Relaxed structures: Ibam SiS2(010) on Fd-3m Si(110)

2 cells of SiS2(010) on 3 of Si(110), with [001] along [001]; the film is strained by +3.2% and −1.7% in the plane and −1.5% along its normal. The learned potential PET-MAD placed the film on the substrate, for up to three pairs of terminations. DFT then relaxed up to 6 Å on each side of the interface, with the rest of the substrate held and the rest of the film rigid, and the same atoms of each slab alone.

The interface (6 H, 32 S and 88 Si atoms), relaxed in r2SCAN+rVV10:
126
Lattice="0 5.431 0 -11.5209 0 0 0 0 56" pbc="T T F"
H -11.513 2.223 7.174
H -7.673 2.223 7.174
H -3.832 2.223 7.174
H -9.589 4.58 7.174
H -5.749 4.58 7.174
H -1.909 4.58 7.174
Si -9.593 0.02 8.39
Si -5.753 0.02 8.39
Si -1.913 0.02 8.39
Si -11.513 1.355 8.391
Si -7.672 1.355 8.391
Si -3.832 1.355 8.391
Si -11.515 2.723 10.29
Si -7.675 2.723 10.29
Si -3.834 2.723 10.29
Si -9.594 4.077 10.289
Si -5.754 4.077 10.289
Si -1.914 4.077 10.289
Si -9.599 0.004 12.204
Si -5.758 0.004 12.204
Si -1.918 0.004 12.204
Si -11.517 1.359 12.203
Si -7.677 1.359 12.203
Si -3.836 1.359 12.203
Si -7.681 2.716 14.117
Si -3.84 2.716 14.117
Si 0 2.716 14.117
Si -9.601 4.073 14.117
Si -5.76 4.073 14.117
Si -1.92 4.073 14.117
Si -9.601 0 16.038
Si -5.76 0 16.038
Si -1.92 0 16.038
Si -7.681 1.358 16.038
Si -3.84 1.358 16.038
Si 0 1.358 16.038
Si -7.681 2.716 17.958
Si -3.84 2.716 17.958
Si 0 2.716 17.958
Si -9.601 4.073 17.958
Si -5.76 4.073 17.958
Si -1.92 4.073 17.958
Si -9.601 0 19.878
Si -5.76 0 19.878
Si -1.92 0 19.878
Si -7.681 1.358 19.878
Si -3.84 1.358 19.878
Si 0 1.358 19.878
Si -7.681 2.716 21.798
Si -3.84 2.716 21.798
Si 0 2.716 21.798
Si -9.601 4.073 21.798
Si -5.76 4.073 21.798
Si -1.92 4.073 21.798
Si -9.601 0 23.718
Si -5.76 0 23.718
Si -1.92 0 23.718
Si -7.681 1.358 23.718
Si -3.84 1.358 23.718
Si 0 1.358 23.718
Si -11.518 2.701 25.646
Si -7.683 2.74 25.639
Si -1.923 4.046 25.637
Si -5.758 4.086 25.646
Si -3.845 2.696 25.652
Si -9.605 4.091 25.652
Si -9.563 0.07 27.568
Si -5.806 0.059 27.559
Si -3.803 1.285 27.566
Si -0.045 1.295 27.557
Si -7.678 1.487 27.621
Si -1.918 5.298 27.619
Si -3.736 3.016 29.102
Si -0.131 3.012 29.109
Si -9.498 3.76 29.093
Si -5.889 3.767 29.103
Si -7.694 2.456 29.801
Si -1.934 4.329 29.799
S -6.062 0.055 31.99
S -0.304 1.33 31.971
S -9.51 4.055 32.424
S -3.747 2.763 32.456
Si -5.139 1.429 33.338
Si -10.861 2.678 33.316
Si -5.103 4.139 33.339
Si -10.896 5.388 33.317
S -6.469 2.801 34.273
S -0.7 4.016 34.257
S -9.912 1.302 34.629
S -4.158 0.085 34.653
S -6.944 0.683 37.134
S -1.184 0.683 37.134
S -9.319 3.398 37.133
S -3.558 3.398 37.133
Si -8.132 2.04 38.258
Si -2.371 2.04 38.258
Si -8.133 4.757 38.258
Si -2.372 4.757 38.258
S -9.32 0.683 39.381
S -3.56 0.683 39.381
S -6.949 3.4 39.386
S -1.189 3.4 39.386
S -6.439 0.683 41.811
S -0.678 0.683 41.811
S -9.824 3.398 41.811
S -4.064 3.398 41.811
Si -11.013 2.041 42.935
Si -5.252 2.041 42.935
Si -11.012 4.755 42.935
Si -5.252 4.755 42.935
S -9.83 0.684 44.063
S -4.069 0.684 44.063
S -6.44 3.399 44.059
S -0.679 3.399 44.059
S -6.962 0.681 46.55
S -1.202 0.681 46.55
S -9.305 3.396 46.553
S -3.545 3.396 46.553
Si -8.132 2.039 47.693
Si -2.371 2.039 47.693
Si -8.134 4.756 47.691
Si -2.374 4.756 47.691
S -9.296 0.682 48.844
S -3.536 0.682 48.844
S -6.968 3.399 48.842
S -1.208 3.399 48.842

The strained slab of Ibam SiS2(010) alone (32 S and 16 Si atoms), relaxed in r2SCAN+rVV10:
48
Lattice="0 5.431 0 -11.5209 0 0 0 0 30.24" pbc="T T F"
S -6.407 0.685 6.871
S -0.648 0.678 6.87
S -9.841 3.395 6.873
S -4.082 3.403 6.871
Si -11.005 2.035 8.022
Si -5.243 2.042 8.022
Si -11.006 4.752 8.023
Si -5.245 4.759 8.023
S -9.834 0.678 9.164
S -4.07 0.685 9.163
S -6.417 3.4 9.162
S -0.658 3.393 9.162
S -6.938 0.683 11.66
S -1.177 0.683 11.66
S -9.312 3.399 11.659
S -3.552 3.399 11.659
Si -8.125 2.04 12.784
Si -2.365 2.04 12.784
Si -8.126 4.757 12.784
Si -2.366 4.757 12.784
S -9.313 0.684 13.907
S -3.553 0.684 13.907
S -6.943 3.4 13.911
S -1.182 3.4 13.911
S -6.432 0.683 16.337
S -0.672 0.683 16.337
S -9.818 3.399 16.337
S -4.057 3.399 16.337
Si -11.006 2.042 17.461
Si -5.246 2.042 17.461
Si -11.006 4.756 17.461
Si -5.245 4.756 17.461
S -9.823 0.685 18.589
S -4.063 0.685 18.589
S -6.433 3.399 18.584
S -0.673 3.399 18.584
S -6.956 0.682 21.076
S -1.196 0.682 21.076
S -9.299 3.397 21.079
S -3.538 3.397 21.079
Si -8.125 2.039 22.218
Si -2.365 2.039 22.218
Si -8.128 4.756 22.217
Si -2.367 4.756 22.217
S -9.29 0.682 23.37
S -3.529 0.682 23.37
S -6.962 3.4 23.368
S -1.202 3.4 23.368
